Relaxed surfaces of HfIrAs (F-43m)

Miller indices refer to the conventional cell with roughly a = 6.1 Å. A slab's termination, or an adsorbate's site, needn't be the most stable one. Unless it was free, the lattice is the bulk crystal's, which may come from another functional.

A (111) slab (4 As, 4 Hf and 4 Ir atoms), relaxed in r2SCAN with the first 6 atoms held:
12
Lattice="4.3119 0 0 -2.1559 3.7342 0 0 0 27.3223" pbc="T T F"
As 2.156 1.245 11.021
Ir 0 0 11.901
Hf 0 2.489 12.781
As 0 0 14.541
Ir 0 2.489 15.421
Hf 2.156 1.245 16.302
As 0 2.489 7.772
Ir 2.156 1.245 8.431
Hf 0 0 9.254
As 0 2.489 18.069
Ir 2.156 1.245 18.95
Hf 0 0 19.788

A (110) slab (7 As, 7 Hf and 7 Ir atoms), relaxed in r2SCAN:
21
Lattice="4.3119 0 0 0 6.0979 0 0 0 27.9357" pbc="T T F"
As 0 3.085 7.441
Hf 0 6.008 7.525
Ir 2.156 1.425 7.647
Hf 2.156 3.048 9.607
Ir 0 4.628 9.689
As 2.156 6.075 9.661
Hf 0 0.039 11.821
Ir 2.156 1.55 11.806
As 0 3.07 11.816
As 2.156 0.021 13.968
Hf 2.156 3.072 13.968
Ir 0 4.601 13.968
Hf 0 0.039 16.115
Ir 2.156 1.55 16.13
As 0 3.07 16.12
Ir 0 4.628 18.247
Hf 2.156 3.048 18.328
As 2.156 6.075 18.275
Ir 2.156 1.425 20.288
Hf 0 6.008 20.411
As 0 3.085 20.494

A (331) slab (10 As, 10 Hf and 10 Ir atoms), relaxed in r2SCAN with the first 12 atoms held:
30
Lattice="4.3119 0 0 2.1559 9.3976 0 0 0 28.2901" pbc="T T F"
As 4.312 3.957 11.697
Ir 2.156 2.473 12.047
Hf 4.312 0.989 12.396
As 2.156 7.419 13.096
Ir 4.312 5.935 13.446
Hf 2.156 4.451 13.795
As 2.156 1.484 14.495
Ir 0 0 14.845
Hf 4.312 7.914 15.194
As 4.312 4.946 15.894
Ir 2.156 3.462 16.244
Hf 4.312 1.978 16.593
As 4.312 2.662 7.777
Ir 2.156 1.345 8.075
Hf 2.156 9.177 8.234
As 2.156 6.381 8.904
Ir 4.312 4.885 9.236
Hf 2.156 3.45 9.574
As 2.156 0.42 10.359
Ir 2.156 8.406 10.673
Hf 4.312 6.871 10.961
As 2.156 8.407 17.311
Ir 4.312 6.98 17.619
Hf 2.156 5.458 17.993
As 2.156 2.398 18.686
Ir 4.312 0.946 19.063
Hf 4.312 8.797 19.484
As 4.312 5.982 20.15
Ir 2.156 4.349 20.256
Hf 4.312 2.963 20.686

A (100) slab (10 As, 10 Hf and 10 Ir atoms), relaxed in r2SCAN:
30
Lattice="6.0979 0 0 0 6.0979 0 0 0 30.2448" pbc="T T F"
Ir 1.524 4.573 7.911
As 3.123 0.074 8.939
As 6.024 2.975 8.939
Hf 6.032 0.066 9.065
Hf 3.115 2.983 9.065
Ir 1.524 1.524 10.582
Ir 4.573 4.573 10.582
Hf 3.048 0 12.062
As 6.091 0.007 12.084
Hf 0.001 3.049 12.062
As 3.056 3.042 12.084
Ir 4.573 1.524 13.595
Ir 1.524 4.573 13.593
Hf 0.002 0 15.122
As 3.049 0 15.122
As 0 3.049 15.122
Hf 3.046 3.049 15.122
Ir 4.573 4.573 16.649
Ir 1.524 1.524 16.652
Hf 3.048 0 18.182
Hf 0.001 3.049 18.182
As 3.056 3.056 18.161
As 6.091 6.091 18.161
Ir 4.573 1.524 19.663
Ir 1.524 4.573 19.663
Hf 3.115 3.115 21.18
Hf 6.032 6.032 21.18
As 6.024 3.123 21.306
As 3.123 6.024 21.306
Ir 1.524 1.524 22.334
